Relaxed structures: Sr3SbBr3

In Sr3SbBr3, every Sb atom was replaced by P, As or Bi. Each began in the structure of Sr3SbBr3, and the atoms and the lattice relaxed within its symmetry.

Sr3SbBr3 (Pm-3m), relaxed in SG4 (VASP):
{"group": "Pm-3m", "cell": {"a": 6.367}, "sites": [["Br", "3d", 0, 0, 0.5], ["Sb", "1b", 0.5, 0.5, 0.5], ["Sr", "3c", 0, 0.5, 0.5]]}

Sr3SbBr3 (Pm-3m), relaxed in WC (Quantum ESPRESSO):
{"group": "Pm-3m", "cell": {"a": 6.353}, "sites": [["Br", "3d", 0, 0, 0.5], ["Sb", "1b", 0.5, 0.5, 0.5], ["Sr", "3c", 0, 0.5, 0.5]]}

Sr3SbBr3 (Pm-3m), relaxed in r2SCAN+SOC (our DFT code):
{"group": "Pm-3m", "cell": {"a": 6.43}, "sites": [["Br", "3d", 0, 0, 0.5], ["Sb", "1b", 0.5, 0.5, 0.5], ["Sr", "3c", 0, 0.5, 0.5]]}

Sr3SbBr3 (Pm-3m), relaxed in HISS (our DFT code):
{"group": "Pm-3m", "cell": {"a": 6.427}, "sites": [["Br", "3d", 0, 0, 0.5], ["Sb", "1b", 0.5, 0.5, 0.5], ["Sr", "3c", 0, 0.5, 0.5]]}

Sr3PBr3 (Pm-3m), relaxed in SG4 (VASP):
{"group": "Pm-3m", "cell": {"a": 6.137}, "sites": [["Br", "3d", 0, 0, 0.5], ["P", "1b", 0.5, 0.5, 0.5], ["Sr", "3c", 0, 0.5, 0.5]]}

Sr3PBr3 (Pm-3m), relaxed in r2SCAN+SOC (our DFT code):
{"group": "Pm-3m", "cell": {"a": 6.199}, "sites": [["Br", "3d", 0, 0, 0.5], ["P", "1b", 0.5, 0.5, 0.5], ["Sr", "3c", 0, 0.5, 0.5]]}

Sr3PBr3 (Pm-3m), relaxed in HISS (our DFT code):
{"group": "Pm-3m", "cell": {"a": 6.188}, "sites": [["Br", "3d", 0, 0, 0.5], ["P", "1b", 0.5, 0.5, 0.5], ["Sr", "3c", 0, 0.5, 0.5]]}

Sr3AsBr3 (Pm-3m), relaxed in HSE06 (our DFT code):
{"group": "Pm-3m", "cell": {"a": 6.265}, "sites": [["As", "1b", 0.5, 0.5, 0.5], ["Br", "3d", 0, 0, 0.5], ["Sr", "3c", 0, 0.5, 0.5]]}

Sr3AsBr3 (Pm-3m), relaxed in SG4 (VASP):
{"group": "Pm-3m", "cell": {"a": 6.196}, "sites": [["As", "1b", 0.5, 0.5, 0.5], ["Br", "3d", 0, 0, 0.5], ["Sr", "3c", 0, 0.5, 0.5]]}

Sr3AsBr3 (Pm-3m), relaxed in r2SCAN+SOC (our DFT code):
{"group": "Pm-3m", "cell": {"a": 6.254}, "sites": [["As", "1b", 0.5, 0.5, 0.5], ["Br", "3d", 0, 0, 0.5], ["Sr", "3c", 0, 0.5, 0.5]]}

Sr3AsBr3 (Pm-3m), relaxed in HISS (our DFT code):
{"group": "Pm-3m", "cell": {"a": 6.248}, "sites": [["As", "1b", 0.5, 0.5, 0.5], ["Br", "3d", 0, 0, 0.5], ["Sr", "3c", 0, 0.5, 0.5]]}

Sr3BiBr3 (Pm-3m), relaxed in SG4 (VASP):
{"group": "Pm-3m", "cell": {"a": 6.416}, "sites": [["Bi", "1b", 0.5, 0.5, 0.5], ["Br", "3d", 0, 0, 0.5], ["Sr", "3c", 0, 0.5, 0.5]]}

Sr3BiBr3 (Pm-3m), relaxed in WC (Quantum ESPRESSO):
{"group": "Pm-3m", "cell": {"a": 6.401}, "sites": [["Bi", "1b", 0.5, 0.5, 0.5], ["Br", "3d", 0, 0, 0.5], ["Sr", "3c", 0, 0.5, 0.5]]}

Sr3BiBr3 (Pm-3m), relaxed in r2SCAN+SOC (our DFT code):
{"group": "Pm-3m", "cell": {"a": 6.471}, "sites": [["Bi", "1b", 0.5, 0.5, 0.5], ["Br", "3d", 0, 0, 0.5], ["Sr", "3c", 0, 0.5, 0.5]]}

Sr3BiBr3 (Pm-3m), relaxed in HISS (our DFT code):
{"group": "Pm-3m", "cell": {"a": 6.474}, "sites": [["Bi", "1b", 0.5, 0.5, 0.5], ["Br", "3d", 0, 0, 0.5], ["Sr", "3c", 0, 0.5, 0.5]]}

Sr3AsBr3 (Pm-3m), held on the lattice of Sr3SbBr3, relaxed in HSE06 (our DFT code):
{"group": "Pm-3m", "cell": {"a": 6.441}, "sites": [["As", "1b", 0.5, 0.5, 0.5], ["Br", "3d", 0, 0, 0.5], ["Sr", "3c", 0, 0.5, 0.5]]}

Sr3AsBr3 (Pm-3m), held on the lattice of Sr3SbBr3, relaxed in PBEsol (VASP):
{"group": "Pm-3m", "cell": {"a": 6.354}, "sites": [["As", "1b", 0.5, 0.5, 0.5], ["Br", "3d", 0, 0, 0.5], ["Sr", "3c", 0, 0.5, 0.5]]}

Sr3AsBr3 (Pm-3m), held on the lattice of Sr3SbBr3, relaxed in r2SCAN (our DFT code):
{"group": "Pm-3m", "cell": {"a": 6.431}, "sites": [["As", "1b", 0.5, 0.5, 0.5], ["Br", "3d", 0, 0, 0.5], ["Sr", "3c", 0, 0.5, 0.5]]}

Sr3AsBr3 (Pm-3m), held on the lattice of Sr3SbBr3, relaxed in SG4 (VASP):
{"group": "Pm-3m", "cell": {"a": 6.367}, "sites": [["As", "1b", 0.5, 0.5, 0.5], ["Br", "3d", 0, 0, 0.5], ["Sr", "3c", 0, 0.5, 0.5]]}

Sr3AsBr3 (Pm-3m), held on the lattice of Sr3SbBr3, relaxed in r2SCAN+SOC (our DFT code):
{"group": "Pm-3m", "cell": {"a": 6.43}, "sites": [["As", "1b", 0.5, 0.5, 0.5], ["Br", "3d", 0, 0, 0.5], ["Sr", "3c", 0, 0.5, 0.5]]}

Sr3AsBr3 (Pm-3m), held on the lattice of Sr3SbBr3, relaxed in HISS (our DFT code):
{"group": "Pm-3m", "cell": {"a": 6.427}, "sites": [["As", "1b", 0.5, 0.5, 0.5], ["Br", "3d", 0, 0, 0.5], ["Sr", "3c", 0, 0.5, 0.5]]}
